Relaxed surfaces of ScGaO3 (P63cm)

Miller indices refer to the conventional cell with roughly a = 5.7 Å, c = 11.6 Å. A slab's termination, or an adsorbate's site, needn't be the most stable one. Unless it was free, the lattice is the bulk crystal's, which may come from another functional.

A (11-20) slab (24 Ga, 72 O and 24 Sc atoms), relaxed in r2SCAN:
120
Lattice="9.9061 0 0 0 11.5074 0 0 0 25.6981" pbc="T T F"
O 0 1.714 7.447
O 3.402 1.832 7.626
O 6.504 1.832 7.626
O 3.194 9.715 7.574
O 6.712 9.715 7.574
O 0 9.603 7.709
Ga 3.301 0.014 7.823
Ga 6.606 0.014 7.823
Ga 0 11.407 7.814
O 1.651 6.193 8.516
O 8.256 6.193 8.516
Sc 1.619 2.498 8.62
Sc 8.288 2.498 8.62
Sc 4.953 3.047 8.6
O 4.953 5.25 8.563
Sc 1.685 8.486 8.614
Sc 8.221 8.486 8.614
O 1.646 0.216 8.747
O 8.26 0.216 8.747
Sc 4.953 9.047 8.661
O 4.953 11.259 8.757
O 0 3.789 9.22
Ga 3.291 5.731 9.306
Ga 6.615 5.731 9.306
Ga 0 5.759 9.282
O 3.516 7.729 9.372
O 6.39 7.729 9.372
O 3.068 3.766 9.498
O 6.838 3.766 9.498
O 0 7.79 9.653
O 4.953 1.943 10.339
O 1.825 9.582 10.418
O 8.081 9.582 10.418
Ga 4.953 0.009 10.632
O 1.49 1.901 10.602
O 8.416 1.901 10.602
Ga 1.66 11.472 10.619
Ga 8.246 11.472 10.619
O 4.953 9.609 10.696
O 0 5.453 11.279
O 3.297 5.983 11.294
O 6.609 5.983 11.294
Sc 3.282 2.736 11.421
Sc 6.624 2.736 11.421
Sc 0 3.175 11.406
Sc 3.318 8.388 11.404
Sc 6.588 8.388 11.404
Sc 0 8.862 11.415
O 3.303 0.252 11.519
O 6.603 0.252 11.519
O 0 11.157 11.51
O 4.953 3.844 12.161
Ga 4.953 5.731 12.24
Ga 1.648 5.758 12.245
Ga 8.258 5.758 12.245
O 1.523 7.679 12.28
O 8.383 7.679 12.28
O 1.774 3.86 12.438
O 8.132 3.86 12.438
O 4.953 7.639 12.527
O 0 1.885 13.171
O 3.179 9.614 13.26
O 6.727 9.614 13.26
O 3.43 1.925 13.418
O 6.476 1.925 13.418
Ga 3.305 0.004 13.453
Ga 6.601 0.004 13.453
O 0 9.598 13.537
Ga 0 11.485 13.458
O 4.953 5.403 14.188
O 1.65 6.005 14.179
O 8.256 6.005 14.179
Sc 1.635 2.634 14.295
Sc 8.271 2.634 14.295
Sc 4.953 3.108 14.283
Sc 1.671 8.49 14.277
Sc 8.235 8.49 14.277
Sc 4.953 8.929 14.292
O 1.656 0.229 14.404
O 8.25 0.229 14.404
O 4.953 11.207 14.419
O 0 3.855 15.002
Ga 3.293 5.719 15.079
Ga 6.613 5.719 15.079
Ga 0 5.763 15.066
O 3.463 7.654 15.096
O 6.443 7.654 15.096
O 3.128 3.828 15.28
O 6.778 3.828 15.28
O 0 7.696 15.359
O 4.953 2.036 16.045
O 1.885 9.52 16.2
O 8.021 9.52 16.2
O 1.437 1.975 16.326
O 8.469 1.975 16.326
Ga 4.953 0.006 16.416
Ga 1.662 11.485 16.392
Ga 8.244 11.485 16.392
O 4.953 9.543 16.478
O 0 5.505 16.941
Sc 0 3.293 17.037
O 3.307 5.97 16.951
O 6.599 5.97 16.951
Sc 3.268 2.732 17.084
Sc 6.638 2.732 17.084
Sc 3.335 8.252 17.078
Sc 6.572 8.252 17.078
Sc 0 8.801 17.099
O 0 11.004 17.135
O 3.302 0.439 17.183
O 6.604 0.439 17.183
Ga 4.953 5.654 17.884
Ga 1.653 5.768 17.875
Ga 8.254 5.768 17.875
O 4.953 3.849 17.99
O 1.759 3.961 18.124
O 8.147 3.961 18.124
O 1.551 7.586 18.072
O 8.355 7.586 18.072
O 4.953 7.467 18.251

A (21-30) slab (36 Ga, 108 O and 36 Sc atoms), relaxed in r2SCAN with the first 76 atoms held:
180
Lattice="11.5074 0 0 0 15.1318 0 0 0 26.962" pbc="T T F"
Ga 5.741 3.96 11.248
Ga 11.495 9.004 11.245
O 0.231 14.051 11.246
Sc 2.686 14.051 11.246
O 5.985 14.051 11.246
Sc 8.439 14.051 11.246
O 1.911 9.155 11.297
O 3.843 3.843 11.35
O 3.843 0.691 11.714
O 1.911 5.735 11.717
Ga 5.741 0.72 11.867
Ga 11.495 5.765 11.874
Sc 3.13 10.808 11.87
O 5.445 10.808 11.87
Sc 8.884 10.808 11.87
O 11.199 10.808 11.87
O 7.665 0.75 12.024
O 9.597 5.795 12.026
O 9.597 2.642 12.39
O 7.665 12.462 12.443
Ga 11.495 2.525 12.492
O 0.231 7.566 12.494
Sc 2.686 7.566 12.494
O 5.985 7.566 12.494
Sc 8.439 7.566 12.494
Ga 5.741 12.613 12.495
O 3.843 12.76 12.546
O 1.911 2.404 12.597
O 7.665 9.486 13.016
O 0.231 4.323 13.118
Sc 2.686 4.323 13.118
O 5.985 4.323 13.118
Sc 8.439 4.323 13.118
Ga 5.741 9.365 13.121
O 9.597 14.261 13.066
Ga 11.495 14.408 13.117
O 3.843 9.247 13.222
O 1.911 14.559 13.169
O 3.843 6.095 13.586
O 1.911 11.139 13.589
Sc 3.13 1.081 13.742
O 5.445 1.081 13.742
Sc 8.884 1.081 13.742
O 11.199 1.081 13.742
Ga 5.741 6.124 13.739
Ga 11.495 11.169 13.746
O 7.665 6.154 13.896
O 9.597 11.199 13.898
O 7.665 2.734 14.315
O 9.597 8.046 14.262
Ga 5.741 2.886 14.367
O 3.843 3.032 14.418
Ga 11.495 7.929 14.364
O 0.231 12.97 14.366
Sc 2.686 12.97 14.366
O 5.985 12.97 14.366
Sc 8.439 12.97 14.366
O 1.911 7.808 14.469
O 9.597 4.534 14.938
O 7.665 14.89 14.888
Ga 11.495 4.68 14.989
O 1.911 4.831 15.041
O 0.231 9.728 14.99
Sc 2.686 9.728 14.99
O 5.985 9.728 14.99
Sc 8.439 9.728 14.99
Ga 5.741 14.769 14.993
O 3.843 14.652 15.094
O 1.911 1.412 15.461
O 3.843 11.499 15.458
Ga 11.495 1.442 15.618
Sc 3.13 6.485 15.614
O 5.445 6.485 15.614
Sc 8.884 6.485 15.614
O 11.199 6.485 15.614
Ga 5.741 11.528 15.611
O 9.679 13.244 7.492
O 1.873 13.539 7.52
Ga 0.005 13.538 7.698
O 1.745 10.101 7.934
O 5.371 14.884 8.128
O 11.136 0.163 8.185
O 9.614 10.13 8.201
Ga 11.423 10.185 8.253
Sc 3.246 14.974 8.308
Sc 8.969 15.101 8.326
O 7.611 1.517 8.59
O 1.848 6.779 8.747
O 9.694 6.961 8.665
Ga 5.776 1.449 8.823
O 3.952 1.786 8.79
O 6.2 11.816 8.763
Sc 2.493 11.859 8.806
Sc 8.506 11.89 8.796
O 0.231 11.985 8.843
Ga 0.015 6.898 8.867
Ga 5.782 13.521 9.324
O 7.75 13.816 9.272
O 9.735 3.495 9.373
O 1.858 3.797 9.395
O 6.173 8.634 9.404
Sc 8.468 8.611 9.441
O 0.23 8.707 9.432
Sc 2.543 8.685 9.398
Ga 0.045 3.625 9.545
O 3.8 13.411 9.495
O 3.797 10.405 9.74
O 1.963 0.297 9.818
Ga 5.765 10.385 9.886
Ga 0.009 0.389 9.99
Sc 3.098 5.437 10.04
O 5.311 5.418 10.076
Sc 9.012 5.417 10.063
O 11.236 5.452 10.069
O 9.588 0.414 10.214
O 7.803 10.453 10.156
Sc 2.746 2.208 10.531
Sc 8.412 2.212 10.542
Ga 5.741 7.183 10.519
O 9.59 12.38 10.53
O 6.033 2.147 10.625
O 7.734 6.979 10.55
O 3.768 7.429 10.577
O 0.294 2.113 10.663
Ga 11.474 12.276 10.692
O 1.889 12.104 10.758
O 7.689 4.105 11.083
O 9.6 8.827 11.201
O 9.565 1.444 15.832
O 7.676 11.558 15.773
O 0.177 3.256 16.225
O 5.948 3.289 16.191
O 7.637 8.127 16.157
Ga 5.717 8.268 16.167
O 9.501 13.521 16.196
Sc 2.66 3.192 16.317
Sc 8.497 3.195 16.311
O 3.828 8.477 16.276
Ga 11.471 13.369 16.337
O 1.966 13.154 16.39
O 7.687 5.16 16.7
Sc 8.289 0 16.826
O 0.37 15.128 16.809
Sc 2.686 15.089 16.813
O 6.011 15.086 16.795
Ga 5.712 5.009 16.885
O 9.5 9.883 16.904
O 1.967 10.324 16.93
O 3.796 4.932 16.997
Ga 11.468 10.139 16.952
O 3.888 1.695 17.323
Ga 5.696 1.782 17.315
O 1.985 6.901 17.266
O 5.474 11.839 17.423
Sc 3.245 11.889 17.414
O 11.024 11.893 17.423
Sc 8.819 11.884 17.454
O 7.518 1.821 17.634
Ga 11.464 7.011 17.561
O 9.518 6.942 17.682
Ga 11.48 3.948 18.04
O 5.94 8.54 18.02
Sc 2.714 8.724 18.034
Ga 5.764 13.645 17.997
O 9.643 3.917 18.126
Sc 8.228 8.628 18.073
O 0.393 8.721 18.096
O 3.937 13.798 18.148
O 1.794 3.576 18.233
O 7.598 13.561 18.16
Sc 2.551 5.496 18.548
Sc 8.332 5.493 18.563
Ga 5.732 10.344 18.598
O 6.106 5.234 18.682
O 0.364 5.641 18.741
O 7.555 10.518 18.724
O 3.912 10.31 18.823
Ga 5.687 6.98 19.179
O 3.845 7.042 19.261
O 7.538 7.208 19.515

A (10-10) slab (18 Ga, 54 O and 18 Sc atoms), relaxed in r2SCAN:
90
Lattice="5.7193 0 0 0 11.5074 0 0 0 28.3832" pbc="T T F"
O 4.115 3.931 7.462
O 1.605 9.684 7.462
O 5.511 0.395 7.585
O 1.93 1.846 7.648
O 0.209 6.149 7.585
O 3.789 7.599 7.648
Ga 1.616 0.01 7.727
Ga 4.103 5.763 7.727
Sc 5.65 2.579 7.775
Sc 0.069 8.332 7.775
Sc 2.841 3.11 9.134
Sc 2.879 8.864 9.134
O 0.814 3.805 9.182
O 2.908 5.419 9.246
Ga 1.033 5.736 9.197
O 4.905 9.559 9.182
O 2.812 11.173 9.246
Ga 4.687 11.49 9.197
O 4.548 1.944 9.331
O 1.171 7.698 9.331
O 1.954 1.906 10.739
O 3.765 7.66 10.739
O 5.678 0.18 10.854
Sc 5.711 2.716 10.938
Ga 3.84 5.733 10.904
O 0.041 5.934 10.854
Sc 0.009 8.47 10.938
Ga 1.879 11.487 10.904
O 3.883 3.843 11.052
O 1.836 9.596 11.052
O 1.039 3.841 12.412
O 4.681 9.594 12.412
O 2.857 0.245 12.541
Sc 2.859 2.677 12.527
Ga 0.962 5.739 12.528
O 2.863 5.999 12.541
Sc 2.861 8.431 12.527
Ga 4.757 11.493 12.528
O 4.858 1.903 12.674
O 0.862 7.657 12.674
O 1.745 1.91 14.192
Sc 0.004 3.131 14.192
O 3.657 3.838 14.192
O 0.008 5.442 14.192
Ga 3.813 5.739 14.192
O 3.974 7.664 14.192
Sc 5.715 8.885 14.192
O 2.063 9.592 14.192
O 5.711 11.196 14.192
Ga 1.906 11.493 14.192
O 4.858 1.903 15.709
O 0.862 7.657 15.709
O 2.857 0.245 15.842
O 2.863 5.999 15.842
Sc 2.859 2.677 15.857
Ga 0.962 5.739 15.855
Sc 2.861 8.431 15.857
Ga 4.757 11.493 15.855
O 1.039 3.841 15.971
O 4.681 9.594 15.971
O 3.883 3.843 17.331
O 1.836 9.596 17.331
Sc 5.711 2.716 17.446
Sc 0.009 8.47 17.446
O 5.678 0.18 17.53
Ga 3.84 5.733 17.479
O 0.041 5.934 17.53
Ga 1.879 11.487 17.479
O 1.954 1.906 17.644
O 3.765 7.66 17.644
O 4.548 1.944 19.053
O 2.908 5.419 19.138
O 1.171 7.698 19.053
O 2.812 11.173 19.138
Sc 2.841 3.11 19.249
O 0.814 3.805 19.201
Ga 1.033 5.736 19.186
Sc 2.879 8.864 19.249
O 4.905 9.559 19.201
Ga 4.687 11.49 19.186
Sc 5.65 2.579 20.609
Sc 0.069 8.332 20.609
Ga 1.616 0.01 20.657
O 1.93 1.846 20.736
Ga 4.103 5.763 20.657
O 3.789 7.599 20.736
O 5.511 0.395 20.798
O 0.209 6.149 20.798
O 4.115 3.931 20.921
O 1.605 9.684 20.921
